Relaxed structures from a DFT study of these cases:
- bis(ethylcyclopentadienyl)ruthenium adsorbed on a full inhibitor layer of trimethoxy(propyl)silane (bound by Si(nPr)(OMe)3 + H* → SiC5H13O2* + CH4O; 2.3 per nm²) on hydroxylated monoclinic ZrO2(-111), with 4.5 bridging OH per nm²
- the reaction O-H* + Ru(EtCp)2 → O-Ru(EtCp)* + EtCpH (Ru(EtCp)2 = bis(ethylcyclopentadienyl)ruthenium) at a full inhibitor layer of trimethoxy(propyl)silane (bound by Si(nPr)(OMe)3 + H* → SiC5H13O2* + CH4O; 2.3 per nm²) on hydroxylated monoclinic ZrO2(-111), with 4.5 bridging OH per nm²
- the reaction [C5H13O2Si]* + Ru(EtCp)2 → EtCp* + [C5H13O2Si]Ru(EtCp)* (Ru(EtCp)2 = bis(ethylcyclopentadienyl)ruthenium) at a full inhibitor layer of trimethoxy(propyl)silane (bound by Si(nPr)(OMe)3 + H* → SiC5H13O2* + CH4O; 2.3 per nm²) on hydroxylated monoclinic ZrO2(-111), with 4.5 bridging OH per nm²
- bis(ethylcyclopentadienyl)ruthenium adsorbed on a full inhibitor layer of trimethoxy(propyl)silane (bound by Si(nPr)(OMe)3 + H* → SiC5H13O2* + CH4O; 2.3 per nm²), less one molecule per cell, on hydroxylated monoclinic ZrO2(-111), with 4.5 bridging OH per nm²
- the reaction O-H* + Ru(EtCp)2 → O-Ru(EtCp)* + EtCpH (Ru(EtCp)2 = bis(ethylcyclopentadienyl)ruthenium) at a full inhibitor layer of trimethoxy(propyl)silane (bound by Si(nPr)(OMe)3 + H* → SiC5H13O2* + CH4O; 2.3 per nm²), less one molecule per cell, on hydroxylated monoclinic ZrO2(-111), with 4.5 bridging OH per nm²
- the reaction O-[C5H13O2Si]* + Ru(EtCp)2 → O-Ru(EtCp)* + [C5H13O2Si]EtCp* (Ru(EtCp)2 = bis(ethylcyclopentadienyl)ruthenium) at a full inhibitor layer of trimethoxy(propyl)silane (bound by Si(nPr)(OMe)3 + H* → SiC5H13O2* + CH4O; 2.3 per nm²), less one molecule per cell, on hydroxylated monoclinic ZrO2(-111), with 4.5 bridging OH per nm²

They can include metastable forms and reference structures, such as a clean host or a free molecule. Learned potentials proposed many of the starting structures, and made any amorphous part.

A slab (C10H36O82Si2Zr36), relaxed in r2SCAN+rVV10 with the first 45 atoms held:
166
Lattice="11.9703 0 0 -4.9808 11.1149 0 0 0 30" pbc="T T F"
H 0.136 2.003 6.001
H 6.455 5.707 6.001
H 0.808 9.414 6
H 7.439 2.711 6.131
H 1.79 6.416 6.131
H -3.862 10.115 6.135
O -0.314 2.757 6.399
O 6.005 6.461 6.4
O 0.357 10.167 6.4
O 7.946 3.331 6.665
O 2.297 7.037 6.664
O -3.355 10.739 6.665
O 10.665 0.424 7.316
O 5.014 4.129 7.315
O -0.636 7.834 7.316
O 4.149 0.677 7.63
O 8.146 0.699 7.563
Zr 9.684 2.355 7.648
O -1.501 4.382 7.631
O 2.496 4.404 7.561
Zr 4.033 6.059 7.648
O -3.155 8.109 7.562
O 4.819 8.087 7.63
Zr -1.617 9.764 7.648
Zr 3.741 2.632 8.046
Zr -1.91 6.337 8.046
Zr 4.411 10.042 8.046
Zr 6.226 0.108 8.101
Zr 0.575 3.813 8.1
Zr 6.894 7.518 8.101
O 1.751 2.014 8.175
O 8.07 5.719 8.178
O 2.42 9.424 8.178
Zr 0.501 0.4 8.405
Zr 6.821 4.106 8.405
Zr 1.17 7.811 8.405
O 5.89 2.14 8.743
O 0.24 5.845 8.743
O 6.559 9.55 8.743
O -0.659 2.231 9.026
O 5.661 5.936 9.027
O 0.01 9.641 9.027
O 8.57 3.07 9.241
O 2.919 6.775 9.241
O -2.731 10.48 9.241
O 3.79 2.987 9.986
O -1.865 6.694 9.994
O 4.456 10.401 9.99
O 6.672 0.171 10.317
O 1.015 3.88 10.309
O 7.347 7.581 10.317
O 0.251 0.317 10.541
O 6.574 4.018 10.535
O 0.918 7.732 10.538
Zr 5.555 2.027 10.85
Zr -0.108 5.745 10.87
Zr 6.213 9.443 10.866
O 4.256 0.473 11.118
O -1.396 4.17 11.117
Zr 6.062 6.023 11.125
O 4.923 7.874 11.098
Zr -0.265 2.319 11.162
Zr 0.405 9.731 11.162
Zr 8.623 3.531 11.272
Zr 2.961 7.243 11.27
Zr -2.684 10.954 11.269
O 9.733 1.731 11.39
O 4.086 5.443 11.374
O -1.571 9.153 11.385
Zr 8.45 0.142 11.596
Zr 2.773 3.877 11.559
Zr -2.85 7.563 11.595
O 1.798 1.864 11.906
O 8.126 5.547 11.918
O 2.466 9.263 11.918
O 7.295 1.974 12.073
O 1.637 5.688 12.067
O -4.001 9.394 12.075
O 4.587 3.029 12.423
O 5.246 10.39 12.446
O -1.06 6.716 12.458
O -0.273 2.649 13.201
O 6.087 6.388 13.155
O 0.397 10.051 13.202
O 8.908 3.586 13.508
O 3.246 7.274 13.461
O -2.385 11.034 13.502
O 8.14 0.029 13.708
O 2.471 3.77 13.655
O -3.172 7.45 13.697
Zr 1.488 1.757 14.068
Zr 7.838 5.447 14.069
Zr 2.157 9.138 14.07
Zr 7.639 2.029 14.328
Zr -3.66 9.448 14.317
O 5.664 1.5 14.415
Zr 4.53 3.329 14.38
Zr 2.032 5.71 14.38
O 0.244 0.157 14.514
O 6.566 3.888 14.544
O 0.023 5.18 14.469
Zr -1.101 6.975 14.49
O 6.342 8.866 14.456
Zr 5.199 10.638 14.486
Zr 5.051 7.238 14.635
O 0.942 7.557 14.575
Zr -0.597 11.05 14.719
Zr -1.259 3.6 14.751
O 9.742 1.621 15.044
O 4.121 5.358 15.017
O -1.569 9.076 15.006
O 3.303 1.808 15.133
O -2.369 5.431 15.139
O 3.95 9.036 15.146
O 0.54 2.771 15.684
O 6.774 6.473 15.717
O 1.21 10.206 15.683
H 1.067 3.502 16.091
H 7.318 7.19 16.097
H 1.748 10.905 16.103
O 7.671 1.511 16.307
O 1.843 5.071 16.346
O -3.603 8.901 16.304
O 10.114 0.024 16.703
Si 9.234 1.525 16.838
O 9.966 3.124 16.795
H 2.697 5.016 16.786
O -1.091 7.563 16.76
Si -2.051 9.003 16.839
O -1.342 10.608 16.761
H 0.523 6.443 17.367
H 6.508 9.79 17.405
H 4.647 1.122 17.498
H -0.994 4.739 17.55
C -0.083 7.269 17.737
H 4.802 9.375 17.734
C 5.533 10.187 17.694
C 3.877 0.419 17.825
C -1.766 4.037 17.867
H 0.564 8.14 17.876
H 2.964 0.971 18.051
H 9.293 4.593 18.095
H 6.922 0.641 18.59
H 7.796 7.788 18.584
C 8.892 1.474 18.707
H -0.542 6.999 18.691
C -2.388 8.983 18.709
H 3.173 10.536 18.74
H 5.605 10.658 18.672
H -0.747 11.011 18.71
H -1.416 3.505 18.751
H -2.729 6.846 18.833
H 8.474 2.45 18.98
H -2.95 9.894 18.953
C 7.859 0.411 19.103
C -3.228 7.774 19.134
H 9.792 1.366 19.325
H -1.482 9.025 19.325
C 7.62 0.34 20.606
C 8.464 7.736 20.632
H 7.851 6.875 20.91
H 1.877 10.715 20.862
H 7.292 1.308 20.993
H 7.938 8.639 20.951
H 8.537 0.071 21.138
H -2.575 7.683 21.202

A slab (C10H36O82Si2Zr36), relaxed in r2SCAN+rVV10 with the first 45 atoms held:
166
Lattice="11.9703 0 0 -4.9808 11.1149 0 0 0 30" pbc="T T F"
H 0.136 2.003 6.001
H 6.455 5.707 6.001
H 0.808 9.414 6
H 7.439 2.711 6.131
H 1.79 6.416 6.131
H -3.862 10.115 6.135
O -0.314 2.757 6.399
O 6.005 6.461 6.4
O 0.357 10.167 6.4
O 7.946 3.331 6.665
O 2.297 7.037 6.664
O -3.355 10.739 6.665
O 10.665 0.424 7.316
O 5.014 4.129 7.315
O -0.636 7.834 7.316
O 4.149 0.677 7.63
O 8.146 0.699 7.563
Zr 9.684 2.355 7.648
O -1.501 4.382 7.631
O 2.496 4.404 7.561
Zr 4.033 6.059 7.648
O -3.155 8.109 7.562
O 4.819 8.087 7.63
Zr -1.617 9.764 7.648
Zr 3.741 2.632 8.046
Zr -1.91 6.337 8.046
Zr 4.411 10.042 8.046
Zr 6.226 0.108 8.101
Zr 0.575 3.813 8.1
Zr 6.894 7.518 8.101
O 1.751 2.014 8.175
O 8.07 5.719 8.178
O 2.42 9.424 8.178
Zr 0.501 0.4 8.405
Zr 6.821 4.106 8.405
Zr 1.17 7.811 8.405
O 5.89 2.14 8.743
O 0.24 5.845 8.743
O 6.559 9.55 8.743
O -0.659 2.231 9.026
O 5.661 5.936 9.027
O 0.01 9.641 9.027
O 8.57 3.07 9.241
O 2.919 6.775 9.241
O -2.731 10.48 9.241
O 3.782 2.992 9.985
O -1.857 6.698 9.999
O 4.468 10.422 9.981
O 6.671 0.185 10.304
O 1.024 3.894 10.324
O 7.355 7.577 10.326
O 0.251 0.317 10.541
O 6.57 4.027 10.54
O 0.913 7.723 10.544
Zr 5.553 2.029 10.837
Zr -0.102 5.744 10.87
Zr 6.223 9.442 10.862
O 4.248 0.465 11.092
O -1.401 4.169 11.07
O 4.923 7.878 11.054
Zr 0.403 9.737 11.149
Zr -0.268 2.328 11.159
Zr 6.046 6.035 11.172
Zr 8.619 3.549 11.275
Zr 2.971 7.259 11.251
Zr -2.684 10.938 11.272
O 9.746 1.746 11.417
O 4.073 5.441 11.374
O -1.563 9.129 11.408
Zr 8.451 0.162 11.569
Zr 2.772 3.874 11.577
Zr -2.859 7.548 11.602
O 1.791 1.848 11.9
O 8.108 5.554 11.935
O 2.471 9.292 11.866
O 7.295 1.989 12.06
O 1.647 5.701 12.119
O -4.005 9.385 12.083
O 4.563 2.992 12.409
O 5.252 10.384 12.433
O -1.079 6.615 12.483
O -0.229 2.765 13.199
O 6.059 6.413 13.203
O 0.418 10.102 13.173
O 3.31 7.345 13.389
O 8.927 3.6 13.504
O -2.382 11.014 13.5
O 8.153 0.061 13.669
O 2.425 3.742 13.68
O -3.168 7.458 13.706
Zr 1.522 1.749 14.045
Zr 2.184 9.175 14.008
Zr 7.797 5.466 14.08
Zr 7.662 2.037 14.314
Zr 2.119 5.795 14.323
O 0.923 7.596 14.349
Zr -3.683 9.421 14.342
O 5.694 1.461 14.421
Zr 4.539 3.272 14.36
O 0.257 0.157 14.495
O 6.582 3.864 14.543
Zr -1.071 6.986 14.488
O 6.324 8.858 14.534
Zr 5.215 10.66 14.456
Zr -0.583 11.032 14.712
Zr -1.239 3.63 14.759
O 0.165 5.216 14.805
O 4.153 5.224 14.787
Zr 4.938 7.242 14.782
O 9.761 1.652 15.047
O -1.549 9.054 15.02
O 3.306 1.757 15.136
O -2.348 5.433 15.107
O 3.945 9.152 15.121
O 0.496 2.65 15.721
O 1.221 10.148 15.674
O 6.739 6.448 15.759
O 3.006 6.84 16.044
H 1.76 10.851 16.087
H 7.277 7.16 16.152
O 7.681 1.476 16.292
O -3.559 8.908 16.342
H 0.244 1.983 16.369
H 2.564 7.618 16.403
O 10.21 0.082 16.709
O -0.998 7.551 16.737
Si 9.231 1.523 16.837
O 9.953 3.135 16.822
Si -1.993 8.987 16.841
O -1.295 10.589 16.777
H 0.508 6.292 17.316
H 6.578 9.83 17.425
H 4.697 1.101 17.511
H -1.53 4.99 17.523
C -0.049 7.139 17.717
H 4.866 9.392 17.659
C 5.589 10.212 17.684
C 3.944 0.384 17.847
C 9.899 4.112 17.866
H 0.65 7.954 17.928
H 3.034 0.925 18.11
H 8.864 4.399 18.061
H 6.913 0.575 18.588
H -0.541 6.841 18.645
H 3.18 10.479 18.614
C 8.872 1.428 18.702
H -2.73 6.786 18.663
H 7.839 7.815 18.683
C -2.281 8.91 18.718
H 5.607 10.644 18.683
H -0.652 10.967 18.716
H -1.613 3.725 18.777
H 8.421 2.378 19.008
H -2.813 9.82 19.024
C 7.868 0.322 19.056
C -3.133 7.699 19.116
H 9.774 1.33 19.321
H -1.353 8.907 19.303
C 7.676 0.142 20.557
C -3.242 7.508 20.624
H 1.943 10.497 20.782
H 8.097 6.654 20.881
H 7.359 1.078 21.023
H 3.629 10.953 21.038
H -2.257 7.342 21.068
H -3.666 8.395 21.099

A slab (C24H54O82RuSi2Zr36), relaxed in r2SCAN+rVV10 with the first 45 atoms held:
199
Lattice="11.9703 0 0 -4.9808 11.1149 0 0 0 30" pbc="T T F"
H 0.136 2.003 6.001
H 6.455 5.707 6.001
H 0.808 9.414 6
H 7.439 2.711 6.131
H 1.79 6.416 6.131
H -3.862 10.115 6.135
O -0.314 2.757 6.399
O 6.005 6.461 6.4
O 0.357 10.167 6.4
O 7.946 3.331 6.665
O 2.297 7.037 6.664
O -3.355 10.739 6.665
O 10.665 0.424 7.316
O 5.014 4.129 7.315
O -0.636 7.834 7.316
O 4.149 0.677 7.63
O 8.146 0.699 7.563
Zr 9.684 2.355 7.648
O -1.501 4.382 7.631
O 2.496 4.404 7.561
Zr 4.033 6.059 7.648
O -3.155 8.109 7.562
O 4.819 8.087 7.63
Zr -1.617 9.764 7.648
Zr 3.741 2.632 8.046
Zr -1.91 6.337 8.046
Zr 4.411 10.042 8.046
Zr 6.226 0.108 8.101
Zr 0.575 3.813 8.1
Zr 6.894 7.518 8.101
O 1.751 2.014 8.175
O 8.07 5.719 8.178
O 2.42 9.424 8.178
Zr 0.501 0.4 8.405
Zr 6.821 4.106 8.405
Zr 1.17 7.811 8.405
O 5.89 2.14 8.743
O 0.24 5.845 8.743
O 6.559 9.55 8.743
O -0.659 2.231 9.026
O 5.661 5.936 9.027
O 0.01 9.641 9.027
O 8.57 3.07 9.241
O 2.919 6.775 9.241
O -2.731 10.48 9.241
O 3.788 3.009 9.991
O -1.856 6.716 9.985
O 4.462 10.412 9.99
O 6.678 0.179 10.313
O 1.021 3.872 10.307
O 7.347 7.585 10.315
O 0.257 0.322 10.542
O 6.57 4.02 10.538
O 0.915 7.734 10.541
Zr 5.55 2.034 10.846
Zr -0.098 5.737 10.864
Zr 6.212 9.441 10.863
O 4.25 0.471 11.077
Zr -0.265 2.328 11.142
O -1.405 4.165 11.067
Zr 6.057 6.033 11.148
O 4.921 7.876 11.095
Zr 0.411 9.735 11.152
Zr 8.619 3.537 11.266
Zr 2.957 7.232 11.278
Zr -2.676 10.946 11.26
O 9.74 1.736 11.402
O 4.093 5.438 11.39
O -1.556 9.14 11.414
Zr 8.446 0.158 11.588
Zr 2.772 3.893 11.594
Zr -2.853 7.554 11.582
O 1.816 1.869 11.896
O 8.122 5.555 11.902
O 2.479 9.266 11.905
O 1.641 5.685 12.033
O 7.286 1.981 12.083
O -4.006 9.39 12.071
O 4.583 2.997 12.443
O -1.101 6.619 12.462
O 5.257 10.4 12.451
O -0.211 2.753 13.171
O 6.078 6.4 13.178
O 0.435 10.161 13.172
O 8.933 3.582 13.483
O 3.283 7.274 13.487
O -2.382 11.015 13.473
O 8.148 0.066 13.694
O 2.5 3.805 13.736
O -3.166 7.468 13.686
Zr 1.532 1.75 14.011
Zr 7.827 5.455 14.047
Zr 2.172 9.152 14.04
Zr 7.67 2.031 14.347
O 0.862 7.623 14.315
Zr -3.657 9.444 14.306
Zr 4.561 3.304 14.397
O 0.266 0.173 14.501
O 5.7 1.501 14.544
O 6.602 3.868 14.527
Zr 2.047 5.804 14.509
Zr -1.108 6.99 14.47
O 6.346 8.882 14.502
Zr 5.21 10.666 14.466
Zr -1.254 3.636 14.702
O 0.07 5.206 14.701
Zr 5.035 7.263 14.721
Zr -0.581 11.031 14.713
O 9.747 1.656 15.045
O -1.575 9.08 15.007
O 3.306 1.737 15.085
O 4.286 5.308 15.056
O -2.375 5.427 15.102
O 3.949 9.133 15.094
O 0.507 2.654 15.688
O 6.878 6.465 15.689
O 1.225 10.16 15.681
H 7.415 7.185 16.07
H 1.779 10.841 16.101
H 0.209 1.945 16.269
O 2.328 6.292 16.332
O -3.59 8.934 16.323
O 7.735 1.538 16.385
H 2.309 3.03 16.747
H 5.27 8.082 16.718
O 10.262 0.147 16.767
H 5.049 2.67 16.807
O 10.068 3.174 16.779
O -1.112 7.543 16.754
Si -2.037 8.997 16.85
O -1.238 10.551 16.805
Si 9.302 1.595 16.873
Ru 3.94 5.364 17.262
H -0.737 4.723 17.407
H 0.523 6.472 17.387
C 4.645 7.506 17.406
H 6.683 9.888 17.37
H 5.18 0.706 17.531
C 4.434 3.27 17.471
C 3.008 3.426 17.464
C -1.558 4.12 17.79
C -0.201 7.178 17.794
H 2.593 8.035 17.841
H 3.68 9.393 17.849
C 6.097 10.699 17.802
C 4.335 0.126 17.905
H 9.561 4.774 17.999
H 7.043 4.152 18.128
H 0.359 8.058 18.113
C 3.608 8.338 18.132
H 11.774 0.337 18.186
H 6.372 6.389 18.154
H 3.611 0.798 18.368
C 5.38 6.769 18.36
C 4.988 3.928 18.596
C 2.677 4.24 18.594
H 5.494 10.326 18.633
H -0.268 10.537 18.644
H -1.236 3.616 18.7
H -0.738 6.763 18.652
C -2.353 9.021 18.733
H 7.159 0.721 18.804
C 9.1 1.649 18.771
H 7.673 8.11 18.77
H 1.687 4.582 18.86
H -2.998 6.955 18.937
H 6.636 2.73 19.036
H 8.759 2.66 19.011
C 6.432 3.801 18.968
H -2.783 10.005 18.966
C -3.325 7.958 19.244
H 3.469 10.763 19.249
H 10.056 1.546 19.301
C 3.873 4.538 19.29
H -1.436 8.965 19.332
C 8.094 0.671 19.372
C 3.901 8.062 19.585
C 4.917 7.182 19.68
H 1.378 9.307 19.714
H 3.93 5.117 20.195
H 6.876 5.554 20.176
C 6.871 4.472 20.26
H 1.23 7.642 20.281
H 7.887 4.166 20.517
C 1.623 8.629 20.535
H 5.294 6.799 20.62
C 7.821 0.932 20.85
C -3.477 8.006 20.761
C 3.131 8.578 20.758
H 7.457 1.949 21.007
H 3.479 9.583 21.013
H 6.224 4.194 21.097
H 7.784 7.266 21.137
H -3.828 8.992 21.077
H 7.072 0.249 21.257
H -2.517 7.828 21.254
H 8.735 0.823 21.44
H 1.105 8.981 21.429
H 3.358 7.955 21.628

A slab (C17H44O82RuSi2Zr36), relaxed in r2SCAN+rVV10 with the first 45 atoms held:
182
Lattice="11.9703 0 0 -4.9808 11.1149 0 0 0 30" pbc="T T F"
H 0.136 2.003 6.001
H 6.455 5.707 6.001
H 0.808 9.414 6
H 7.439 2.711 6.131
H 1.79 6.416 6.131
H -3.862 10.115 6.135
O -0.314 2.757 6.399
O 6.005 6.461 6.4
O 0.357 10.167 6.4
O 7.946 3.331 6.665
O 2.297 7.037 6.664
O -3.355 10.739 6.665
O 10.665 0.424 7.316
O 5.014 4.129 7.315
O -0.636 7.834 7.316
O 4.149 0.677 7.63
O 8.146 0.699 7.563
Zr 9.684 2.355 7.648
O -1.501 4.382 7.631
O 2.496 4.404 7.561
Zr 4.033 6.059 7.648
O -3.155 8.109 7.562
O 4.819 8.087 7.63
Zr -1.617 9.764 7.648
Zr 3.741 2.632 8.046
Zr -1.91 6.337 8.046
Zr 4.411 10.042 8.046
Zr 6.226 0.108 8.101
Zr 0.575 3.813 8.1
Zr 6.894 7.518 8.101
O 1.751 2.014 8.175
O 8.07 5.719 8.178
O 2.42 9.424 8.178
Zr 0.501 0.4 8.405
Zr 6.821 4.106 8.405
Zr 1.17 7.811 8.405
O 5.89 2.14 8.743
O 0.24 5.845 8.743
O 6.559 9.55 8.743
O -0.659 2.231 9.026
O 5.661 5.936 9.027
O 0.01 9.641 9.027
O 8.57 3.07 9.241
O 2.919 6.775 9.241
O -2.731 10.48 9.241
O 3.784 3 9.991
O -1.855 6.7 9.995
O 4.467 10.427 9.981
O 6.67 0.188 10.307
O 1.029 3.891 10.326
O 7.355 7.578 10.32
O 0.253 0.32 10.541
O 6.569 4.025 10.541
O 0.913 7.725 10.544
Zr 5.547 2.034 10.848
Zr -0.096 5.738 10.868
Zr 6.22 9.444 10.858
O 4.92 7.881 11.049
O 4.246 0.463 11.082
O -1.402 4.168 11.063
Zr 0.404 9.739 11.15
Zr -0.265 2.332 11.153
Zr 6.048 6.034 11.163
Zr 2.967 7.26 11.249
Zr 8.619 3.546 11.275
Zr -2.681 10.939 11.27
O 9.747 1.745 11.417
O 4.081 5.442 11.386
O -1.561 9.126 11.412
Zr 8.445 0.165 11.571
Zr 2.785 3.875 11.602
Zr -2.861 7.546 11.593
O 1.796 1.854 11.901
O 8.108 5.551 11.932
O 2.469 9.296 11.874
O 7.292 1.992 12.071
O 1.649 5.698 12.108
O -4.009 9.383 12.078
O 4.562 2.969 12.44
O 5.25 10.388 12.431
O -1.089 6.605 12.477
O -0.221 2.775 13.192
O 6.071 6.44 13.185
O 0.424 10.123 13.175
O 3.305 7.349 13.381
O 8.936 3.598 13.501
O -2.383 11.003 13.48
O 8.156 0.077 13.676
O 2.457 3.755 13.719
O -3.175 7.46 13.699
Zr 1.528 1.751 14.031
Zr 2.183 9.174 14.026
Zr 7.788 5.466 14.074
Zr 7.676 2.042 14.332
Zr 2.096 5.833 14.347
O 0.9 7.611 14.326
Zr -3.67 9.433 14.322
Zr 4.552 3.207 14.428
Zr 5.218 10.689 14.446
O 0.263 0.174 14.488
O 5.709 1.446 14.484
O 6.597 3.854 14.546
Zr -1.095 6.989 14.474
O 6.332 8.894 14.525
Zr -1.233 3.646 14.745
Zr 4.953 7.319 14.73
Zr -0.584 10.995 14.728
O 0.148 5.231 14.801
O 4.274 5.222 14.767
O -1.566 9.052 14.999
O 3.298 1.678 15.136
O 9.765 1.668 15.06
O -2.365 5.437 15.105
O 3.952 9.178 15.097
O 0.506 2.644 15.718
O 6.735 6.48 15.741
O 1.232 10.15 15.679
O 3.059 6.77 15.984
H 7.28 7.189 16.13
H 1.783 10.841 16.091
O 7.704 1.534 16.345
H 0.204 1.94 16.304
O -3.563 8.914 16.333
O 10.191 0.073 16.706
Ru 3.831 5.094 16.732
O -1.031 7.515 16.734
O 10.027 3.152 16.814
O -1.215 10.489 16.837
Si 9.268 1.553 16.852
Si -2.008 8.946 16.862
H 2.552 2.587 17.169
H 0.595 6.369 17.229
H 5.29 2.59 17.286
H 6.438 9.701 17.397
H -1.136 4.904 17.483
H 5.215 0.621 17.565
C 0.054 7.23 17.622
H 4.688 9.399 17.612
C 3.174 3.307 17.676
C 4.603 3.31 17.712
H 0.753 8.07 17.651
C 5.479 10.153 17.66
C -1.709 4.068 17.883
H 7.063 4.47 17.887
C -0.561 11.1 17.95
H 9.318 4.453 18.272
C 2.7 4.451 18.417
C 5.016 4.484 18.406
H 3.717 0.589 18.525
H 7.777 7.812 18.536
H 1.664 4.71 18.574
H -0.319 7.007 18.625
H -0.105 10.347 18.591
H 3.05 10.663 18.636
C 9.017 1.498 18.735
H -1.146 3.587 18.685
C 6.427 4.867 18.684
H 6.531 5.953 18.658
C -2.343 8.88 18.734
H 5.534 10.56 18.669
H 6.972 0.901 18.902
C 3.834 5.169 18.874
H -2.83 6.773 18.869
H -2.829 9.829 18.999
H 8.695 2.487 19.072
C -3.28 7.739 19.134
C 7.947 0.494 19.182
H 9.956 1.313 19.276
H 3.83 6.099 19.424
H -1.443 8.834 19.356
H 6.75 3.239 20.088
C 6.857 4.325 20.051
H 7.9 4.573 20.262
C 8.334 7.752 20.616
C 7.976 0.215 20.68
H 6.243 4.748 20.848
H 7.636 6.955 20.879
H 7.873 8.704 20.891
H 2.192 10.654 20.985
H 3.945 10.873 20.973
H -2.743 7.632 21.236
H 7.872 1.141 21.251

A slab (C10H36O82Si2Zr36), relaxed in r2SCAN+rVV10 with the first 45 atoms held:
166
Lattice="11.9703 0 0 -4.9808 11.1149 0 0 0 30" pbc="T T F"
H 0.136 2.003 6.001
H 6.455 5.707 6.001
H 0.808 9.414 6
H 7.439 2.711 6.131
H 1.79 6.416 6.131
H -3.862 10.115 6.135
O -0.314 2.757 6.399
O 6.005 6.461 6.4
O 0.357 10.167 6.4
O 7.946 3.331 6.665
O 2.297 7.037 6.664
O -3.355 10.739 6.665
O 10.665 0.424 7.316
O 5.014 4.129 7.315
O -0.636 7.834 7.316
O 4.149 0.677 7.63
O 8.146 0.699 7.563
Zr 9.684 2.355 7.648
O -1.501 4.382 7.631
O 2.496 4.404 7.561
Zr 4.033 6.059 7.648
O -3.155 8.109 7.562
O 4.819 8.087 7.63
Zr -1.617 9.764 7.648
Zr 3.741 2.632 8.046
Zr -1.91 6.337 8.046
Zr 4.411 10.042 8.046
Zr 6.226 0.108 8.101
Zr 0.575 3.813 8.1
Zr 6.894 7.518 8.101
O 1.751 2.014 8.175
O 8.07 5.719 8.178
O 2.42 9.424 8.178
Zr 0.501 0.4 8.405
Zr 6.821 4.106 8.405
Zr 1.17 7.811 8.405
O 5.89 2.14 8.743
O 0.24 5.845 8.743
O 6.559 9.55 8.743
O -0.659 2.231 9.026
O 5.661 5.936 9.027
O 0.01 9.641 9.027
O 8.57 3.07 9.241
O 2.919 6.775 9.241
O -2.731 10.48 9.241
O 3.79 2.984 9.99
O -1.865 6.695 9.989
O 4.451 10.405 9.989
O 6.674 0.174 10.32
O 1.015 3.875 10.308
O 7.345 7.577 10.315
O 0.252 0.323 10.539
O 6.574 4.014 10.537
O 0.922 7.735 10.54
Zr 5.559 2.026 10.855
Zr -0.107 5.742 10.866
Zr 6.208 9.446 10.863
O 4.258 0.474 11.116
O -1.398 4.169 11.125
Zr 6.061 6.018 11.118
O 4.924 7.87 11.1
Zr -0.263 2.321 11.165
Zr 0.405 9.736 11.163
Zr 8.621 3.519 11.277
Zr 2.961 7.239 11.271
Zr -2.685 10.96 11.269
O 9.734 1.729 11.386
O 4.086 5.437 11.366
O -1.569 9.158 11.386
Zr 8.449 0.148 11.605
Zr 2.774 3.874 11.564
Zr -2.852 7.572 11.582
O 1.798 1.865 11.916
O 8.132 5.538 11.917
O 2.468 9.269 11.928
O 7.29 1.97 12.094
O 1.635 5.681 12.061
O -4 9.405 12.06
O 4.592 3.023 12.438
O -1.054 6.727 12.439
O 5.24 10.387 12.434
O 6.082 6.363 13.148
O -0.271 2.654 13.203
O 0.398 10.068 13.206
O 3.245 7.252 13.45
O 8.901 3.552 13.527
O -2.376 11.037 13.508
O 8.165 0.053 13.735
O 2.472 3.77 13.664
O -3.176 7.469 13.673
Zr 1.48 1.76 14.078
Zr 7.831 5.442 14.051
Zr 2.159 9.135 14.068
Zr -3.656 9.45 14.31
Zr 7.644 2.019 14.401
Zr 4.533 3.329 14.392
Zr 2.034 5.707 14.39
O 6.347 8.851 14.43
O 0.248 0.153 14.494
O 5.681 1.504 14.466
O 0.031 5.192 14.469
Zr -1.092 7.005 14.457
Zr 5.215 10.615 14.482
O 6.577 3.88 14.583
Zr 5.048 7.224 14.624
O 0.948 7.564 14.562
Zr -1.264 3.636 14.745
Zr -0.595 11.046 14.734
O 4.131 5.351 15.026
O -1.565 9.075 15.016
O 9.846 1.603 15.113
O 3.303 1.806 15.141
O -2.358 5.471 15.056
O 3.949 9.004 15.111
O 0.501 2.771 15.707
O 6.79 6.477 15.706
O 1.22 10.197 15.684
H 1.034 3.492 16.122
H 7.327 7.209 16.071
H 1.763 10.881 16.123
O -3.622 8.934 16.297
O 7.726 1.448 16.391
O 1.847 5.087 16.353
O 9.678 3.311 16.677
O -1.167 7.52 16.731
O 5.062 10.989 16.657
Si 9.319 1.518 16.803
H 2.695 5.037 16.803
Si -2.071 8.991 16.844
O -1.331 10.587 16.776
H 9.233 5.248 17.179
H 5.72 9.124 17.177
H 0.034 5.988 17.382
H 4.709 1.069 17.514
C 9.18 4.259 17.625
C 5.139 9.938 17.614
C 3.935 0.374 17.849
C -0.41 6.901 17.777
H 8.138 4.03 17.862
H 4.141 9.578 17.875
H 3.039 0.937 18.113
H 0.403 7.564 18.082
H -0.306 1.019 18.547
H 9.779 4.235 18.538
H 5.663 10.271 18.51
H -1.041 6.675 18.636
H 7.612 8.064 18.58
C 9.558 1.528 18.676
H -0.605 2.716 18.735
C -2.418 8.975 18.712
H -0.672 10.943 18.714
H -3.083 6.903 18.813
H -2.856 9.947 18.971
H 9.188 0.588 19.095
C 11.025 1.733 19.079
H 8.94 2.302 19.138
C -3.426 7.896 19.126
H -1.515 8.889 19.33
C -0.713 1.606 20.58
C 8.27 7.882 20.625
H 0.336 1.761 20.843
H 10.967 0.614 20.936
H 7.537 7.118 20.897
H 7.885 8.85 20.955
H 10.661 2.337 21.13
H -2.786 7.685 21.19
